Relaxed structures from a DFT study of Mn at the (11-23)[1-100] symmetric tilt grain boundary in hcp Ru

They can include metastable forms and reference structures, such as a clean host or a free molecule. Learned potentials proposed many of the starting structures, and made any amorphous part.

A periodic cell (1 Mn and 155 Ru atoms, net moment 2 μB), relaxed in r2SCAN with the first 21 atoms held:
156
Lattice="7.0255 -5.8839 0 7.0255 5.8839 0 0 0 26.038" pbc="T T T"
Ru 4.684 -3.165 0
Ru 9.367 -3.165 0
Ru 7.025 2.719 0
Ru 1.209 0.243 0.578
Ru 5.892 0.243 0.578
Ru 10.576 0.243 0.578
Ru 6.915 -2.147 1.208
Ru 4.573 3.737 1.208
Ru 9.257 3.737 1.208
Ru 6.079 -4.632 1.687
Ru 3.737 1.252 1.687
Ru 8.42 1.252 1.687
Ru 7.972 -4.632 24.351
Ru 5.631 1.252 24.351
Ru 10.314 1.252 24.351
Ru 7.135 -2.147 24.83
Ru 4.794 3.737 24.83
Ru 9.478 3.737 24.83
Ru 3.475 0.243 25.46
Ru 8.159 0.243 25.46
Ru 12.842 0.243 25.46
Ru 4.517 -1.293 2.035
Ru 9.201 -1.292 2.035
Ru 6.859 4.591 2.034
Ru 8.4 -3.759 2.557
Ru 6.058 2.124 2.559
Ru 10.742 2.126 2.558
Ru 2.167 -0.334 3.081
Ru 6.851 -0.332 3.082
Ru 11.534 -0.333 3.081
Ru 6.059 -2.788 3.594
Ru 3.72 3.092 3.599
Ru 8.404 3.097 3.595
Ru 6.859 -5.279 4.079
Ru 4.518 0.603 4.08
Ru 9.201 0.6 4.083
Ru 3.724 -1.88 4.543
Ru 8.409 -1.878 4.544
Ru 6.067 4.005 4.541
Ru 2.163 1.539 5.031
Ru 6.845 1.538 5.033
Ru 11.528 1.538 5.032
Ru 1.385 -0.93 5.531
Ru 6.071 -0.936 5.534
Ru 10.752 -0.933 5.532
Ru 6.85 -3.408 6.015
Ru 4.512 2.473 6.018
Ru 9.194 2.478 6.023
Ru 3.719 -0.007 6.513
Ru 8.406 -0.007 6.51
Ru 13.087 -0.006 6.507
Ru 4.511 -2.489 7.001
Ru 9.194 -2.496 7.008
Ru 6.853 3.398 7
Ru 1.383 0.93 7.481
Ru 6.068 0.918 7.489
Ru 10.751 0.913 7.493
Ru 2.162 -1.55 7.988
Ru 6.836 -1.55 7.987
Ru 11.533 -1.546 7.988
Ru 6.066 -4.026 8.482
Ru 3.72 1.869 8.475
Ru 8.407 1.861 8.479
Ru 4.519 -0.625 8.939
Ru 9.2 -0.621 8.945
Ru 6.847 5.265 8.944
Ru 3.714 -3.106 9.422
Ru 8.397 -3.104 9.417
Ru 6.059 2.772 9.424
Mn 2.174 0.304 9.912
Ru 6.851 0.315 9.934
Ru 11.529 0.321 9.937
Ru 6.061 -2.143 10.463
Ru 10.736 -2.143 10.463
Ru 8.397 3.741 10.477
Ru 6.847 -4.627 10.995
Ru 4.529 1.283 10.996
Ru 9.191 1.274 10.996
Ru 3.717 -1.27 11.33
Ru 8.415 -1.274 11.339
Ru 6.065 4.618 11.332
Ru 9.263 -3.793 11.794
Ru 4.577 -3.745 11.814
Ru 6.904 2.125 11.811
Ru 1.226 -0.283 12.418
Ru 5.894 -0.276 12.422
Ru 10.578 -0.256 12.43
Ru 7.037 -2.742 13.032
Ru 4.69 3.157 13.031
Ru 9.36 3.159 13.014
Ru 3.477 -0.237 13.595
Ru 8.154 -0.245 13.597
Ru 12.838 -0.241 13.597
Ru 4.789 -3.731 14.226
Ru 9.474 -3.724 14.219
Ru 7.128 2.151 14.224
Ru 5.632 -1.247 14.701
Ru 10.316 -1.245 14.702
Ru 7.969 4.638 14.702
Ru 9.532 1.297 15.049
Ru 7.186 -4.583 15.059
Ru 4.848 1.3 15.055
Ru 3.308 -2.119 15.578
Ru 7.993 -2.122 15.578
Ru 5.652 3.763 15.581
Ru 2.514 0.341 16.095
Ru 7.2 0.337 16.099
Ru 11.883 0.339 16.101
Ru 5.645 -3.09 16.615
Ru 10.328 -3.091 16.614
Ru 7.989 2.795 16.61
Ru 4.847 -0.603 17.096
Ru 9.53 -0.603 17.097
Ru 7.19 5.281 17.099
Ru 7.983 -4.006 17.56
Ru 5.641 1.879 17.56
Ru 10.324 1.879 17.559
Ru 2.52 -1.537 18.051
Ru 7.203 -1.538 18.053
Ru 11.886 -1.538 18.053
Ru 3.294 0.931 18.546
Ru 7.978 0.93 18.549
Ru 12.662 0.931 18.548
Ru 4.853 -2.475 19.038
Ru 9.537 -2.475 19.038
Ru 7.196 3.408 19.037
Ru 0.96 0.004 19.528
Ru 5.644 0.004 19.528
Ru 10.328 0.005 19.529
Ru 7.195 -3.401 20.019
Ru 4.853 2.482 20.018
Ru 9.537 2.482 20.017
Ru 3.295 -0.924 20.508
Ru 7.979 -0.923 20.508
Ru 12.663 -0.924 20.508
Ru 2.521 1.546 21.004
Ru 7.204 1.546 21.005
Ru 11.889 1.546 21.004
Ru 5.642 -1.87 21.498
Ru 10.326 -1.87 21.497
Ru 7.984 4.014 21.497
Ru 7.191 -5.273 21.959
Ru 4.849 0.611 21.959
Ru 9.533 0.611 21.958
Ru 7.99 -2.784 22.442
Ru 5.648 3.1 22.442
Ru 10.332 3.1 22.442
Ru 2.518 -0.33 22.957
Ru 7.202 -0.33 22.957
Ru 11.885 -0.33 22.957
Ru 5.651 -3.755 23.479
Ru 3.309 2.128 23.479
Ru 7.993 2.128 23.479
Ru 4.851 -1.291 24.007
Ru 9.534 -1.291 24.007
Ru 7.193 4.593 24.007

A slab (1 Mn and 155 Ru atoms, net moment 4.3 μB), relaxed in r2SCAN with the first 21 atoms held:
156
Lattice="7.0255 -5.8839 0 7.0255 5.8839 0 0 0 37.92" pbc="T T F"
Ru 7.97 -4.627 17.519
Ru 5.629 1.257 17.519
Ru 10.313 1.257 17.519
Ru 7.13 -2.144 17.993
Ru 4.789 3.74 17.993
Ru 9.473 3.74 17.993
Ru 3.472 0.247 18.628
Ru 8.156 0.247 18.628
Ru 12.84 0.247 18.628
Ru 4.683 -3.158 19.201
Ru 9.366 -3.158 19.201
Ru 7.024 2.726 19.201
Ru 1.205 0.25 19.782
Ru 5.889 0.25 19.782
Ru 10.573 0.25 19.782
Ru 6.915 -2.14 20.409
Ru 4.573 3.744 20.409
Ru 9.257 3.744 20.409
Ru 6.074 -4.626 20.891
Ru 3.732 1.258 20.891
Ru 8.415 1.258 20.891
Mn 7.141 -2.817 6.354
Ru 4.859 3.126 6.483
Ru 9.53 3.134 6.495
Ru 3.272 -0.315 6.934
Ru 7.977 -0.286 6.929
Ru 12.63 -0.298 6.961
Ru 4.828 -3.726 7.365
Ru 9.587 -3.691 7.385
Ru 7.205 2.201 7.362
Ru 5.601 -1.192 7.812
Ru 10.287 -1.217 7.791
Ru 7.941 4.666 7.774
Ru 7.226 -4.637 8.249
Ru 4.86 1.277 8.26
Ru 9.559 1.272 8.27
Ru 3.305 -2.153 8.796
Ru 7.972 -2.132 8.78
Ru 5.646 3.719 8.788
Ru 7.185 0.321 9.24
Ru 2.498 0.324 9.25
Ru 11.858 0.321 9.27
Ru 5.638 -3.079 9.72
Ru 10.316 -3.074 9.747
Ru 7.972 2.811 9.746
Ru 9.541 -0.605 10.249
Ru 7.204 5.285 10.236
Ru 4.86 -0.604 10.257
Ru 7.966 -4.01 10.73
Ru 5.629 1.868 10.744
Ru 10.308 1.861 10.743
Ru 2.511 -1.545 11.232
Ru 7.187 -1.543 11.228
Ru 11.875 -1.546 11.235
Ru 3.292 0.928 11.706
Ru 7.976 0.93 11.701
Ru 12.665 0.923 11.704
Ru 4.854 -2.48 12.192
Ru 9.535 -2.478 12.198
Ru 7.193 3.404 12.192
Ru 0.952 0.014 12.697
Ru 5.638 0.004 12.691
Ru 10.321 0.011 12.702
Ru 7.19 -3.398 13.185
Ru 4.849 2.484 13.191
Ru 9.531 2.483 13.187
Ru 3.292 -0.928 13.671
Ru 7.976 -0.925 13.673
Ru 12.659 -0.922 13.672
Ru 2.519 1.545 14.163
Ru 7.2 1.546 14.165
Ru 11.884 1.545 14.163
Ru 5.637 -1.876 14.657
Ru 10.319 -1.873 14.66
Ru 7.979 4.014 14.661
Ru 7.188 -5.275 15.124
Ru 4.846 0.611 15.126
Ru 9.528 0.611 15.128
Ru 7.986 -2.779 15.606
Ru 5.644 3.103 15.607
Ru 10.328 3.105 15.605
Ru 2.512 -0.326 16.123
Ru 7.195 -0.327 16.121
Ru 11.879 -0.327 16.123
Ru 5.647 -3.753 16.641
Ru 3.305 2.13 16.641
Ru 7.989 2.131 16.642
Ru 4.847 -1.287 17.17
Ru 9.532 -1.286 17.171
Ru 7.189 4.597 17.171
Ru 4.514 -1.284 21.236
Ru 9.197 -1.284 21.236
Ru 6.855 4.6 21.235
Ru 8.397 -3.751 21.764
Ru 6.054 2.133 21.765
Ru 10.738 2.133 21.764
Ru 2.165 -0.325 22.285
Ru 6.849 -0.325 22.285
Ru 11.533 -0.325 22.285
Ru 6.061 -2.779 22.797
Ru 3.718 3.105 22.798
Ru 8.402 3.105 22.798
Ru 6.857 -5.274 23.284
Ru 4.515 0.61 23.284
Ru 9.199 0.61 23.284
Ru 3.724 -1.869 23.748
Ru 8.408 -1.869 23.748
Ru 6.066 4.015 23.748
Ru 2.16 1.55 24.238
Ru 6.844 1.55 24.238
Ru 11.527 1.55 24.238
Ru 1.384 -0.917 24.731
Ru 6.068 -0.917 24.731
Ru 10.752 -0.917 24.731
Ru 6.853 -3.392 25.219
Ru 4.511 2.492 25.219
Ru 9.194 2.492 25.219
Ru 3.724 0.007 25.718
Ru 8.407 0.007 25.718
Ru 13.091 0.007 25.718
Ru 4.51 -2.476 26.213
Ru 9.194 -2.476 26.213
Ru 6.852 3.407 26.213
Ru 1.381 0.932 26.688
Ru 6.065 0.932 26.688
Ru 10.748 0.932 26.688
Ru 2.16 -1.534 27.177
Ru 6.843 -1.534 27.177
Ru 11.527 -1.534 27.177
Ru 6.079 -4.006 27.675
Ru 3.737 1.878 27.675
Ru 8.421 1.878 27.675
Ru 4.506 -0.596 28.173
Ru 9.189 -0.596 28.173
Ru 6.848 5.287 28.173
Ru 3.713 -3.075 28.662
Ru 8.397 -3.075 28.662
Ru 6.055 2.809 28.661
Ru 2.178 0.325 29.124
Ru 6.861 0.325 29.124
Ru 11.545 0.325 29.124
Ru 6.091 -2.136 29.664
Ru 10.775 -2.137 29.664
Ru 8.433 3.747 29.664
Ru 6.816 -4.616 30.136
Ru 4.475 1.268 30.136
Ru 9.158 1.268 30.136
Ru 3.74 -1.195 30.556
Ru 8.424 -1.195 30.556
Ru 6.082 4.689 30.556
Ru 4.489 -3.705 30.973
Ru 9.173 -3.705 30.973
Ru 6.831 2.178 30.973
Ru 1.385 -0.273 31.426
Ru 6.069 -0.273 31.426
Ru 10.752 -0.273 31.426

A slab (1 Mn and 156 Ru atoms, net moment 5 μB), relaxed in r2SCAN with the first 21 atoms held:
157
Lattice="7.0255 -5.8839 0 7.0255 5.8839 0 0 0 37.92" pbc="T T F"
Ru 7.97 -4.627 17.519
Ru 5.629 1.257 17.519
Ru 10.313 1.257 17.519
Ru 7.13 -2.144 17.993
Ru 4.789 3.74 17.993
Ru 9.473 3.74 17.993
Ru 3.472 0.247 18.628
Ru 8.156 0.247 18.628
Ru 12.84 0.247 18.628
Ru 4.683 -3.158 19.201
Ru 9.366 -3.158 19.201
Ru 7.024 2.726 19.201
Ru 1.205 0.25 19.782
Ru 5.889 0.25 19.782
Ru 10.573 0.25 19.782
Ru 6.915 -2.14 20.409
Ru 4.573 3.744 20.409
Ru 9.257 3.744 20.409
Ru 6.074 -4.626 20.891
Ru 3.732 1.258 20.891
Ru 8.415 1.258 20.891
Ru 7.197 -2.757 6.49
Ru 4.855 3.127 6.49
Ru 9.539 3.127 6.49
Ru 3.278 -0.302 6.942
Ru 7.962 -0.302 6.942
Ru 12.645 -0.302 6.942
Ru 4.871 -3.678 7.36
Ru 9.554 -3.678 7.359
Ru 7.213 2.206 7.36
Ru 5.604 -1.213 7.78
Ru 10.288 -1.213 7.78
Ru 7.946 4.671 7.78
Ru 7.22 -4.616 8.256
Ru 4.878 1.268 8.256
Ru 9.562 1.268 8.256
Ru 3.307 -2.156 8.79
Ru 7.99 -2.156 8.79
Ru 5.649 3.727 8.79
Ru 2.5 0.327 9.253
Ru 7.184 0.327 9.253
Ru 11.867 0.327 9.253
Ru 5.635 -3.075 9.742
Ru 10.319 -3.075 9.742
Ru 7.977 2.809 9.742
Ru 4.867 -0.603 10.241
Ru 9.55 -0.603 10.241
Ru 7.209 5.281 10.241
Ru 7.973 -4.014 10.745
Ru 5.631 1.87 10.745
Ru 10.315 1.87 10.744
Ru 2.511 -1.544 11.229
Ru 7.195 -1.544 11.229
Ru 11.878 -1.544 11.229
Ru 3.299 0.928 11.701
Ru 7.982 0.928 11.701
Ru 12.666 0.928 11.701
Ru 4.856 -2.476 12.198
Ru 9.539 -2.476 12.198
Ru 7.198 3.408 12.198
Ru 0.956 0.013 12.697
Ru 5.64 0.013 12.697
Ru 10.324 0.012 12.697
Ru 7.192 -3.4 13.188
Ru 4.851 2.484 13.188
Ru 9.534 2.484 13.187
Ru 3.294 -0.925 13.671
Ru 7.978 -0.926 13.671
Ru 12.661 -0.925 13.671
Ru 2.52 1.545 14.162
Ru 7.204 1.545 14.162
Ru 11.887 1.545 14.162
Ru 5.639 -1.873 14.659
Ru 10.322 -1.873 14.659
Ru 7.981 4.011 14.659
Ru 7.189 -5.273 15.127
Ru 4.847 0.611 15.127
Ru 9.531 0.611 15.127
Ru 7.988 -2.779 15.607
Ru 5.646 3.105 15.607
Ru 10.33 3.105 15.606
Ru 2.513 -0.327 16.122
Ru 7.197 -0.327 16.122
Ru 11.88 -0.327 16.122
Ru 5.647 -3.752 16.641
Ru 3.305 2.131 16.642
Ru 7.989 2.132 16.642
Ru 4.848 -1.285 17.17
Ru 9.532 -1.286 17.17
Ru 7.19 4.598 17.17
Ru 4.513 -1.283 21.235
Ru 9.198 -1.284 21.236
Ru 6.856 4.599 21.235
Ru 8.396 -3.751 21.766
Ru 6.054 2.133 21.765
Ru 10.738 2.133 21.764
Ru 2.165 -0.324 22.285
Ru 6.849 -0.324 22.284
Ru 11.533 -0.325 22.285
Ru 6.06 -2.778 22.798
Ru 3.718 3.105 22.799
Ru 8.402 3.106 22.797
Ru 6.856 -5.273 23.284
Ru 4.515 0.611 23.284
Ru 9.198 0.61 23.284
Ru 3.725 -1.868 23.748
Ru 8.407 -1.869 23.747
Ru 6.065 4.015 23.747
Ru 2.159 1.55 24.241
Ru 6.844 1.55 24.238
Ru 11.527 1.551 24.239
Ru 1.384 -0.918 24.733
Ru 6.067 -0.918 24.73
Ru 10.751 -0.917 24.731
Ru 6.852 -3.393 25.217
Ru 4.509 2.492 25.221
Ru 9.195 2.494 25.218
Ru 3.722 0.009 25.716
Ru 8.406 0.012 25.715
Ru 13.089 0.004 25.717
Ru 4.509 -2.477 26.215
Ru 9.19 -2.477 26.217
Ru 6.851 3.406 26.215
Ru 1.38 0.93 26.696
Ru 6.065 0.932 26.687
Ru 10.75 0.935 26.692
Ru 2.159 -1.538 27.179
Ru 6.852 -1.535 27.168
Ru 11.526 -1.534 27.178
Ru 6.079 -4.006 27.675
Ru 3.732 1.879 27.675
Ru 8.415 1.869 27.676
Ru 4.495 -0.586 28.169
Ru 9.196 -0.595 28.157
Ru 6.846 5.283 28.164
Ru 3.715 -3.066 28.668
Ru 8.399 -3.078 28.67
Ru 6.056 2.807 28.664
Ru 2.175 0.317 29.141
Ru 6.858 0.322 29.137
Ru 11.539 0.328 29.127
Ru 6.064 -2.129 29.621
Ru 10.77 -2.144 29.677
Ru 8.432 3.743 29.663
Ru 4.486 1.278 30.122
Ru 9.145 1.27 30.137
Ru 6.821 -4.631 30.155
Ru 3.747 -1.189 30.567
Ru 8.426 -1.181 30.587
Ru 6.074 4.677 30.553
Ru 4.493 -3.716 31.004
Ru 9.165 -3.707 30.985
Ru 6.828 2.182 30.986
Ru 1.379 -0.305 31.44
Ru 10.745 -0.275 31.429
Ru 6.08 -0.273 31.451
Mn 6.871 -2.794 32.049

A slab (1 Mn and 155 Ru atoms, net moment 3.7 μB), relaxed in r2SCAN with the first 21 atoms held:
156
Lattice="7.0255 -5.8839 0 7.0255 5.8839 0 0 0 37.92" pbc="T T F"
Ru 7.97 -4.627 17.519
Ru 5.629 1.257 17.519
Ru 10.313 1.257 17.519
Ru 7.13 -2.144 17.993
Ru 4.789 3.74 17.993
Ru 9.473 3.74 17.993
Ru 3.472 0.247 18.628
Ru 8.156 0.247 18.628
Ru 12.84 0.247 18.628
Ru 4.683 -3.158 19.201
Ru 9.366 -3.158 19.201
Ru 7.024 2.726 19.201
Ru 1.205 0.25 19.782
Ru 5.889 0.25 19.782
Ru 10.573 0.25 19.782
Ru 6.915 -2.14 20.409
Ru 4.573 3.744 20.409
Ru 9.257 3.744 20.409
Ru 6.074 -4.626 20.891
Ru 3.732 1.258 20.891
Ru 8.415 1.258 20.891
Ru 7.197 -2.756 6.491
Ru 4.855 3.127 6.491
Ru 9.539 3.128 6.491
Ru 3.278 -0.302 6.943
Ru 7.962 -0.302 6.943
Ru 12.645 -0.302 6.943
Ru 4.871 -3.678 7.36
Ru 9.554 -3.677 7.36
Ru 7.213 2.206 7.36
Ru 5.604 -1.213 7.78
Ru 10.288 -1.213 7.78
Ru 7.946 4.671 7.78
Ru 7.219 -4.615 8.256
Ru 4.878 1.268 8.256
Ru 9.561 1.268 8.256
Ru 3.307 -2.156 8.791
Ru 7.99 -2.156 8.791
Ru 5.649 3.728 8.791
Ru 2.5 0.327 9.254
Ru 7.184 0.327 9.254
Ru 11.867 0.327 9.254
Ru 5.635 -3.075 9.743
Ru 10.319 -3.075 9.742
Ru 7.977 2.809 9.743
Ru 4.867 -0.603 10.242
Ru 9.55 -0.603 10.242
Ru 7.208 5.281 10.242
Ru 7.973 -4.014 10.745
Ru 5.631 1.87 10.745
Ru 10.315 1.87 10.745
Ru 2.511 -1.544 11.229
Ru 7.194 -1.544 11.229
Ru 11.878 -1.544 11.229
Ru 3.299 0.928 11.701
Ru 7.982 0.928 11.701
Ru 12.666 0.928 11.701
Ru 4.856 -2.475 12.199
Ru 9.539 -2.475 12.199
Ru 7.197 3.408 12.199
Ru 0.956 0.013 12.697
Ru 5.64 0.013 12.697
Ru 10.323 0.013 12.697
Ru 7.192 -3.4 13.188
Ru 4.85 2.484 13.188
Ru 9.534 2.484 13.188
Ru 3.294 -0.925 13.672
Ru 7.977 -0.925 13.671
Ru 12.661 -0.926 13.672
Ru 2.52 1.545 14.162
Ru 7.204 1.545 14.162
Ru 11.887 1.546 14.162
Ru 5.639 -1.873 14.659
Ru 10.322 -1.873 14.659
Ru 7.981 4.011 14.659
Ru 7.189 -5.273 15.127
Ru 4.847 0.611 15.127
Ru 9.531 0.611 15.127
Ru 7.988 -2.779 15.607
Ru 5.646 3.105 15.607
Ru 10.33 3.105 15.607
Ru 2.513 -0.326 16.122
Ru 7.196 -0.327 16.122
Ru 11.88 -0.327 16.122
Ru 5.647 -3.753 16.642
Ru 3.305 2.132 16.642
Ru 7.989 2.131 16.642
Ru 4.848 -1.286 17.17
Ru 9.532 -1.286 17.17
Ru 7.19 4.598 17.171
Ru 4.514 -1.285 21.234
Ru 9.197 -1.283 21.236
Ru 6.856 4.601 21.235
Ru 8.397 -3.751 21.764
Ru 6.055 2.134 21.765
Ru 10.738 2.132 21.764
Ru 2.166 -0.328 22.288
Ru 6.849 -0.323 22.283
Ru 11.531 -0.325 22.285
Ru 6.062 -2.777 22.796
Ru 3.718 3.104 22.799
Ru 8.402 3.11 22.796
Ru 6.856 -5.274 23.284
Ru 4.517 0.611 23.284
Ru 9.2 0.612 23.282
Ru 3.725 -1.867 23.747
Ru 8.407 -1.868 23.746
Ru 6.065 4.015 23.748
Ru 2.159 1.552 24.239
Ru 6.845 1.551 24.237
Ru 11.528 1.552 24.235
Ru 1.386 -0.914 24.732
Ru 6.069 -0.918 24.728
Ru 10.75 -0.923 24.735
Ru 6.854 -3.392 25.22
Ru 4.51 2.489 25.222
Ru 9.196 2.489 25.224
Ru 3.722 0.005 25.717
Ru 8.408 0.009 25.717
Ru 13.093 0.008 25.717
Ru 4.511 -2.479 26.207
Ru 9.197 -2.474 26.213
Ru 6.85 3.408 26.207
Ru 1.384 0.936 26.699
Ru 6.066 0.927 26.69
Ru 10.747 0.929 26.687
Ru 2.159 -1.526 27.181
Ru 6.844 -1.532 27.172
Ru 11.529 -1.536 27.17
Ru 6.08 -4.003 27.676
Ru 3.724 1.876 27.68
Ru 8.419 1.881 27.667
Ru 4.507 -0.595 28.173
Ru 9.193 -0.603 28.183
Ru 6.847 5.294 28.18
Ru 6.056 2.815 28.646
Ru 3.719 -3.078 28.662
Ru 8.4 -3.055 28.654
Ru 2.183 0.311 29.141
Ru 6.857 0.328 29.124
Ru 11.547 0.333 29.11
Ru 6.102 -2.14 29.662
Ru 10.76 -2.146 29.658
Ru 8.445 3.741 29.664
Ru 6.785 -4.635 30.143
Ru 4.522 1.245 30.107
Ru 9.165 1.278 30.126
Ru 3.759 -1.19 30.548
Ru 8.433 -1.15 30.558
Ru 6.053 4.676 30.566
Ru 4.488 -3.702 30.977
Ru 6.84 2.182 30.966
Mn 9.183 -3.716 31.11
Ru 1.324 -0.359 31.431
Ru 6.088 -0.285 31.434
Ru 10.748 -0.268 31.413
